Relaxed structures: CdSe/Zn0.4375Cd0.1875Mg0.375Se on CdS0.875Se0.125(001)

Each layer is strained to the substrate's lattice, and an alloy is one quasirandom cell.

Bulk CdSe, strained in its (001) plane (CdSe), relaxed in r2SCAN+rVV10:
{"group": "I-4m2", "cell": {"a": 4.168, "c": 6.435}, "sites": [["Cd", "2d", 0, 0.5, 0.75], ["Se", "2b", 0, 0, 0.5]]}

Bulk Zn0.4375Cd0.1875Mg0.375Se, strained in its (001) plane (3 Cd, 6 Mg, 16 Se and 7 Zn atoms), relaxed in r2SCAN+rVV10:
32
Lattice="8.3354 0 0 0 8.3354 0 0 0 11.5342" pbc="T T T"
Mg 0.002 4.223 0.745
Zn 4.148 4.24 0.728
Zn 0.016 8.282 0.719
Zn 4.152 8.297 0.722
Se 6.249 8.221 2.049
Se 2.15 4.28 2.14
Se 6.172 4.288 2.126
Se 2.087 8.234 2.069
Cd 2.12 2.063 3.563
Cd 6.206 2.058 3.552
Zn 2.113 6.282 3.56
Zn 6.222 6.283 3.554
Se 8.331 6.254 4.878
Se 4.171 6.314 4.964
Se 8.334 2.085 5.107
Se 4.16 2.017 5.21
Mg 4.168 4.228 6.51
Mg 8.334 4.226 6.465
Mg -0.001 8.276 6.46
Zn 4.162 8.258 6.487
Se 2.143 8.215 7.901
Se 6.192 8.301 7.886
Se 6.262 4.157 7.968
Se 2.074 4.293 7.973
Mg 6.239 2.032 9.407
Cd 2.111 2.062 9.409
Zn 2.112 6.281 9.419
Mg 6.245 6.255 9.404
Se 0.067 6.315 10.789
Se 4.115 6.265 10.844
Se 8.29 2.023 10.943
Se 4.219 2.097 11

A superlattice of the two layers (29 Cd, 7 Mg, 48 Se and 12 Zn atoms), relaxed in r2SCAN:
96
Lattice="8.3354 0 0 0 8.3354 0 0 0 36.6073" pbc="T T T"
Cd 4.171 4.239 0.832
Cd 8.334 4.235 0.819
Cd 8.334 8.279 0.824
Cd 4.172 8.275 0.858
Se 2.081 4.197 2.438
Se 6.257 4.199 2.443
Se 2.076 8.31 2.449
Se 6.263 8.309 2.454
Cd 2.083 2.089 4.027
Cd 6.255 2.089 4.03
Cd 2.082 6.25 4.086
Cd 6.256 6.25 4.091
Se 4.168 2.084 5.648
Se 0.002 2.084 5.653
Se 0.003 6.249 5.697
Se 4.168 6.25 5.69
Cd 0.002 0.012 7.287
Cd 4.169 0.011 7.284
Cd 0.002 4.153 7.288
Cd 4.169 4.154 7.284
Se 2.086 0 8.901
Se 6.252 0 8.9
Se 2.086 4.164 8.9
Se 6.252 4.164 8.899
Cd 2.083 2.083 10.512
Cd 6.254 2.083 10.511
Cd 2.083 6.248 10.515
Cd 6.255 6.248 10.514
Se 0 2.084 12.127
Se 4.169 2.088 12.121
Se 0.001 6.246 12.138
Se 4.169 6.242 12.131
Cd 0 0.004 13.744
Cd 4.168 0.004 13.727
Cd 0 4.159 13.754
Cd 4.169 4.159 13.751
Se 2.093 0.021 15.348
Se 6.242 0.022 15.349
Se 2.086 4.143 15.372
Se 6.251 4.143 15.373
Cd 2.096 6.261 16.936
Cd 6.239 6.262 16.935
Cd 2.1 2.071 17.015
Cd 6.235 2.07 17.016
Se 8.334 6.299 18.526
Se 0 2.023 18.623
Se 4.168 6.255 18.569
Se 4.166 2.099 18.673
Zn 4.165 8.303 19.949
Zn 4.16 4.23 19.977
Mg 8.329 4.2 19.976
Zn 0.004 8.288 19.951
Se 2.087 8.232 21.293
Se 6.249 8.237 21.293
Se 2.145 4.276 21.373
Se 6.179 4.267 21.376
Cd 2.114 2.059 22.808
Cd 6.215 2.055 22.826
Zn 2.11 6.28 22.802
Zn 6.225 6.281 22.79
Se 8.329 6.256 24.127
Se 4.172 6.316 24.203
Se 0.007 2.089 24.378
Se 4.153 2.021 24.46
Mg 4.17 4.234 25.747
Mg 8.332 4.238 25.728
Zn 4.162 8.259 25.735
Mg 8.33 8.271 25.717
Se 2.141 8.212 27.145
Se 6.188 8.313 27.14
Se 6.254 4.17 27.219
Se 2.081 4.29 27.216
Mg 6.22 2.047 28.66
Cd 2.109 2.057 28.66
Zn 2.111 6.277 28.663
Mg 6.23 6.269 28.656
Se 0.06 6.314 30.024
Se 4.109 6.261 30.1
Se 8.28 2.013 30.185
Se 4.213 2.092 30.263
Mg 0.01 4.219 31.5
Zn 4.148 4.24 31.531
Zn 0.015 8.272 31.507
Zn 4.149 8.289 31.525
Se 6.253 8.21 32.848
Se 2.133 4.285 32.921
Se 6.197 4.302 32.894
Se 2.08 8.23 32.875
Cd 6.235 2.074 34.314
Cd 2.099 2.076 34.356
Zn 2.098 6.271 34.371
Zn 6.238 6.272 34.365
Se 4.169 6.272 35.735
Se 8.334 6.26 35.708
Se 4.18 2.082 35.945
Se 8.323 2.087 35.913
